Relaxed structures: P4/nmm ZrS(001) on Fm-3m Au(111)

3 cells of ZrS(001) on 5 of Au(111), with [110] along [1-21]; the film is strained by −0.9% and −4.6% in the plane and +4.0% along its normal. The learned potential PET-MAD placed the film on the substrate, for up to three pairs of terminations. DFT then relaxed up to 6 Å on each side of the interface, with the rest of the substrate held and the rest of the film rigid, and the same atoms of each slab alone.

The interface (25 Au, 18 S and 18 Zr atoms), relaxed in r2SCAN+rVV10:
61
Lattice="0 5.0357 0 -7.2684 -2.5178 0 0 0 40.96" pbc="T T F"
Au -7.267 -0.842 6.768
Au -4.36 -0.842 6.768
Au -5.813 1.676 6.768
Au -2.906 1.676 6.768
Au -1.452 4.194 6.768
Au -5.814 -0.004 9.196
Au -2.907 -0.004 9.196
Au -4.361 2.514 9.196
Au -1.454 2.514 9.196
Au 0 5.032 9.196
Au -5.815 -1.679 11.567
Au -4.361 0.839 11.567
Au -1.454 0.839 11.567
Au -2.907 3.357 11.567
Au 0 3.357 11.567
Au -4.343 -0.859 13.901
Au -5.809 1.664 13.902
Au -2.887 1.666 13.929
Au -0.009 1.669 13.911
Au -1.455 4.191 13.942
Au -5.812 -0.041 16.253
Au -7.229 2.478 16.314
Au -4.371 2.477 16.285
Au -2.951 -0.043 16.358
Au -1.43 2.475 16.377
S -6.025 -0.045 18.967
S -1.179 -0.045 19.002
S -3.622 2.47 18.984
Zr -3.602 -0.048 19.535
Zr -1.19 2.474 19.495
Zr -6.034 2.473 19.574
Zr -6.032 -0.045 21.659
Zr -1.185 -0.046 21.658
Zr -3.604 2.472 21.658
S -6.029 2.472 22.348
S -3.609 -0.045 22.35
S -1.184 2.472 22.36
S -6.03 -0.044 24.626
S -1.184 -0.044 24.626
S -3.607 2.474 24.626
Zr -3.606 -0.042 25.363
Zr -6.029 2.475 25.363
Zr -1.183 2.475 25.363
Zr -6.03 -0.045 27.374
Zr -1.185 -0.045 27.374
Zr -3.607 2.473 27.374
S -3.608 -0.047 28.112
S -6.03 2.471 28.112
S -1.185 2.471 28.112
S -6.03 -0.051 30.502
S -1.185 -0.051 30.502
S -3.608 2.466 30.502
Zr -3.607 -0.05 31.307
Zr -6.03 2.468 31.307
Zr -1.184 2.468 31.307
Zr -6.032 -0.05 33.215
Zr -1.187 -0.05 33.215
Zr -3.61 2.468 33.215
S -3.611 -0.051 34.008
S -6.033 2.467 34.008
S -1.188 2.467 34.008

The strained slab of P4/nmm ZrS(001) alone (18 S and 18 Zr atoms), relaxed in r2SCAN+rVV10:
36
Lattice="0 5.0357 0 -7.2684 -2.5178 0 0 0 28.8" pbc="T T F"
S -6.027 -0.038 6.992
S -1.182 -0.038 6.992
S -3.604 2.48 6.992
Zr -3.604 -0.038 7.748
Zr -6.027 2.48 7.748
Zr -1.182 2.48 7.748
Zr -6.027 -0.038 9.754
Zr -1.181 -0.038 9.754
Zr -3.604 2.48 9.754
S -3.604 -0.038 10.402
S -6.027 2.48 10.402
S -1.181 2.48 10.402
S -6.025 -0.036 12.655
S -1.18 -0.036 12.655
S -3.603 2.482 12.655
Zr -3.602 -0.034 13.391
Zr -6.025 2.483 13.391
Zr -1.179 2.483 13.391
Zr -6.026 -0.037 15.402
Zr -1.18 -0.037 15.402
Zr -3.603 2.481 15.402
S -3.603 -0.039 16.14
S -6.026 2.479 16.14
S -1.181 2.479 16.14
S -6.026 -0.043 18.53
S -1.181 -0.043 18.53
S -3.603 2.475 18.53
Zr -3.603 -0.042 19.335
Zr -6.026 2.476 19.335
Zr -1.18 2.476 19.335
Zr -6.028 -0.041 21.244
Zr -1.183 -0.041 21.244
Zr -3.605 2.476 21.244
S -3.606 -0.043 22.037
S -6.029 2.475 22.037
S -1.184 2.475 22.037
